Relaxed structures: Fm-3m GeTe(100) on P63/mmc Li3P(0001)

5 cells of GeTe(100) on 6 of Li3P(0001), with [011] along [11-20]; the film is strained by +4.4% and +0.4% in the plane and +0.0% along its normal. The learned potential PET-MAD placed the film on the substrate, for up to three pairs of terminations. DFT then relaxed up to 6 Å on each side of the interface, with the rest of the substrate held and the rest of the film rigid, and the same atoms of each slab alone.

The interface (40 Ge, 108 Li, 36 P and 40 Te atoms), relaxed in r2SCAN+rVV10:
224
Lattice="4.221 0 0 0 21.9332 0 0 0 57.6" pbc="T T F"
Li 2.112 1.22 6.549
Li 0.001 4.876 6.549
Li 2.112 8.531 6.549
Li 0.001 12.187 6.549
Li 2.112 15.842 6.549
Li 0.001 19.498 6.549
P 4.22 2.437 7.683
P 2.11 6.093 7.683
P 4.22 9.748 7.683
P 2.11 13.404 7.683
P 4.22 17.059 7.683
P 2.11 20.715 7.683
Li 0 0 7.796
Li 2.11 3.655 7.796
Li 0 7.311 7.796
Li 2.11 10.966 7.796
Li 0 14.622 7.796
Li 2.11 18.277 7.796
Li 2.109 1.218 8.972
Li 4.219 4.874 8.972
Li 2.109 8.529 8.972
Li 4.219 12.185 8.972
Li 2.109 15.84 8.972
Li 4.219 19.496 8.972
Li 4.219 2.437 10.208
Li 2.108 6.093 10.208
Li 4.219 9.748 10.208
Li 2.108 13.404 10.208
Li 4.219 17.059 10.208
Li 2.108 20.715 10.208
Li 0 0 11.446
P 2.111 1.218 11.446
Li 2.111 3.655 11.446
P 0 4.874 11.446
Li 0 7.311 11.446
P 2.111 8.53 11.446
Li 2.111 10.967 11.446
P 0 12.185 11.446
Li 0 14.622 11.446
P 2.111 15.841 11.446
Li 2.111 18.278 11.446
P 0 19.496 11.446
Li 0 2.437 12.697
Li 2.111 6.093 12.697
Li 0 9.748 12.697
Li 2.111 13.404 12.697
Li 0 17.059 12.697
Li 2.111 20.715 12.697
Li 2.111 1.218 13.962
Li 0 4.874 13.962
Li 2.111 8.53 13.962
Li 0 12.185 13.962
Li 2.111 15.841 13.962
Li 0 19.496 13.962
Li 0 0 15.213
P 0 2.437 15.213
Li 2.111 3.655 15.213
P 2.111 6.093 15.213
Li 0 7.311 15.213
P 0 9.748 15.213
Li 2.111 10.967 15.213
P 2.111 13.404 15.213
Li 0 14.622 15.213
P 0 17.059 15.213
Li 2.111 18.278 15.213
P 2.111 20.715 15.213
Li 2.111 1.218 16.464
Li 0 4.874 16.464
Li 2.111 8.53 16.464
Li 0 12.185 16.464
Li 2.111 15.841 16.464
Li 0 19.496 16.464
Li 0 2.437 17.729
Li 2.111 6.093 17.729
Li 0 9.748 17.729
Li 2.111 13.404 17.729
Li 0 17.059 17.729
Li 2.111 20.715 17.729
Li 0 0 18.98
P 2.111 1.218 18.98
Li 2.111 3.655 18.98
P 0 4.874 18.98
Li 0 7.311 18.98
P 2.111 8.53 18.98
Li 2.111 10.967 18.98
P 0 12.185 18.98
Li 0 14.622 18.98
P 2.111 15.841 18.98
Li 2.111 18.278 18.98
P 0 19.496 18.98
Li 0 2.437 20.231
Li 2.111 6.093 20.231
Li 0 9.748 20.231
Li 2.111 13.404 20.231
Li 0 17.059 20.231
Li 2.111 20.715 20.231
Li 2.111 1.218 21.496
Li 0 4.874 21.496
Li 2.111 8.53 21.496
Li 0 12.185 21.496
Li 2.111 15.841 21.496
Li 0 19.496 21.496
Li 4.22 0.015 22.735
P 4.22 2.44 22.733
P 2.109 6.104 22.723
Li 4.219 7.313 22.716
P 4.219 9.747 22.723
Li 2.108 10.966 22.716
Li 4.218 14.609 22.729
P 2.109 20.72 22.735
Li 2.11 3.669 22.761
P 2.107 13.408 22.762
P 4.218 17.041 22.774
Li 2.108 18.283 22.787
Li 2.108 1.24 24.001
Li 4.22 4.916 23.98
Li 2.107 8.493 23.966
Li 4.215 12.192 23.962
Li 2.105 15.782 23.969
Li 4.218 19.552 23.969
Li 0 2.504 25.23
Li 4.216 9.624 25.22
Li 2.108 6.083 25.257
Li 4.216 17.157 25.276
Li 2.106 20.781 25.277
Li 2.101 13.376 25.391
Li 2.103 10.885 25.999
P 4.213 12.123 26.409
Li 2.106 18.424 26.449
P 4.217 19.542 26.447
Li 4.215 0.042 26.535
P 0 4.897 26.472
P 2.106 8.552 26.501
P 2.098 15.976 26.541
P 2.105 1.248 26.568
Li 2.11 3.706 26.551
Li 4.22 7.313 26.587
Li 4.208 14.559 26.598
Li 4.219 2.514 27.625
Li 2.118 6.18 27.74
Li 4.209 9.808 27.701
Li 4.215 17.403 27.83
Li 2.106 20.793 27.852
Li 2.099 12.221 28.111
Ge 2.087 14.759 28.585
Te 4.19 15.882 30.088
Ge 2.057 0.882 30.186
Te 4.165 7 30.155
Te 4.174 11.413 30.226
Ge 2.062 18.387 30.232
Te 4.176 20.319 30.215
Te 4.168 2.72 30.279
Ge 2.07 9.502 30.257
Ge 2.043 5.091 30.354
Ge 4.168 7.359 33.013
Te 2.063 18.033 32.999
Ge 4.167 20.523 33.008
Te 2.059 0.528 33.051
Ge 4.168 2.915 33.134
Te 2.058 4.868 33.091
Te 2.061 9.263 33.066
Ge 4.173 11.812 33.093
Te 2.063 13.688 33.127
Ge 4.173 16.03 33.104
Ge 2.06 0.541 36.107
Te 4.171 2.735 36.107
Ge 2.06 4.928 36.107
Te 4.171 7.122 36.107
Ge 2.06 9.315 36.107
Te 4.171 11.508 36.107
Ge 2.06 13.701 36.107
Te 4.171 15.895 36.107
Ge 2.06 18.088 36.107
Te 4.171 20.281 36.107
Te 2.06 0.541 39.079
Ge 4.171 2.735 39.079
Te 2.06 4.928 39.079
Ge 4.171 7.122 39.079
Te 2.06 9.315 39.079
Ge 4.171 11.508 39.079
Te 2.06 13.701 39.079
Ge 4.171 15.895 39.079
Te 2.06 18.088 39.079
Ge 4.171 20.281 39.079
Ge 2.06 0.541 42.051
Te 4.171 2.735 42.051
Ge 2.06 4.928 42.051
Te 4.171 7.122 42.051
Ge 2.06 9.315 42.051
Te 4.171 11.508 42.051
Ge 2.06 13.701 42.051
Te 4.171 15.895 42.051
Ge 2.06 18.088 42.051
Te 4.171 20.281 42.051
Te 2.06 0.541 45.022
Ge 4.171 2.735 45.022
Te 2.06 4.928 45.022
Ge 4.171 7.122 45.022
Te 2.06 9.315 45.022
Ge 4.171 11.508 45.022
Te 2.06 13.701 45.022
Ge 4.171 15.895 45.022
Te 2.06 18.088 45.022
Ge 4.171 20.281 45.022
Te 4.173 2.562 48.161
Te 4.173 6.948 48.161
Te 4.173 11.335 48.161
Te 4.173 15.721 48.161
Te 4.173 20.108 48.161
Ge 2.06 0.67 48.252
Ge 2.06 5.057 48.252
Ge 2.06 9.444 48.252
Ge 2.06 13.83 48.252
Ge 2.06 18.217 48.252
Ge 4.17 2.907 50.92
Ge 4.17 7.294 50.92
Ge 4.17 11.681 50.92
Ge 4.17 16.067 50.92
Ge 4.17 20.454 50.92
Te 2.06 0.354 51.064
Te 2.06 4.74 51.064
Te 2.06 9.127 51.064
Te 2.06 13.514 51.064
Te 2.06 17.9 51.064

The strained slab of Fm-3m GeTe(100) alone (40 Ge and 40 Te atoms), relaxed in r2SCAN+rVV10:
80
Lattice="4.221 0 0 0 21.9332 0 0 0 34.56" pbc="T T F"
Te 4.16 2.683 6.822
Te 4.161 7.07 6.823
Te 4.161 11.458 6.821
Te 4.161 15.842 6.821
Te 4.161 20.228 6.823
Ge 2.049 0.827 6.997
Ge 2.05 5.214 6.995
Ge 2.05 9.602 6.996
Ge 2.05 13.988 6.993
Ge 2.05 18.373 6.995
Ge 4.158 2.959 9.617
Ge 4.157 7.346 9.618
Ge 4.157 11.732 9.616
Ge 4.157 16.119 9.616
Ge 4.157 20.506 9.618
Te 2.047 0.504 9.737
Te 2.048 4.891 9.736
Te 2.047 9.278 9.736
Te 2.047 13.664 9.734
Te 2.047 18.051 9.736
Ge 2.048 0.634 12.826
Te 4.159 2.828 12.826
Ge 2.048 5.021 12.826
Te 4.159 7.214 12.826
Ge 2.048 9.408 12.826
Te 4.159 11.601 12.826
Ge 2.048 13.794 12.826
Te 4.159 15.988 12.826
Ge 2.048 18.181 12.826
Te 4.159 20.374 12.826
Te 2.048 0.634 15.798
Ge 4.159 2.828 15.798
Te 2.048 5.021 15.798
Ge 4.159 7.214 15.798
Te 2.048 9.408 15.798
Ge 4.159 11.601 15.798
Te 2.048 13.794 15.798
Ge 4.159 15.988 15.798
Te 2.048 18.181 15.798
Ge 4.159 20.374 15.798
Ge 2.048 0.634 18.77
Te 4.159 2.828 18.77
Ge 2.048 5.021 18.77
Te 4.159 7.214 18.77
Ge 2.048 9.408 18.77
Te 4.159 11.601 18.77
Ge 2.048 13.794 18.77
Te 4.159 15.988 18.77
Ge 2.048 18.181 18.77
Te 4.159 20.374 18.77
Te 2.048 0.634 21.741
Ge 4.159 2.828 21.741
Te 2.048 5.021 21.741
Ge 4.159 7.214 21.741
Te 2.048 9.408 21.741
Ge 4.159 11.601 21.741
Te 2.048 13.794 21.741
Ge 4.159 15.988 21.741
Te 2.048 18.181 21.741
Ge 4.159 20.374 21.741
Te 4.161 2.654 24.88
Te 4.161 7.041 24.88
Te 4.161 11.428 24.88
Te 4.161 15.814 24.88
Te 4.161 20.201 24.88
Ge 2.048 0.763 24.971
Ge 2.048 5.15 24.971
Ge 2.048 9.536 24.971
Ge 2.048 13.923 24.971
Ge 2.048 18.309 24.971
Ge 4.158 3 27.639
Ge 4.158 7.387 27.639
Ge 4.158 11.773 27.639
Ge 4.158 16.16 27.639
Ge 4.158 20.547 27.639
Te 2.049 0.447 27.783
Te 2.049 4.833 27.783
Te 2.049 9.22 27.783
Te 2.049 13.606 27.783
Te 2.049 17.993 27.783
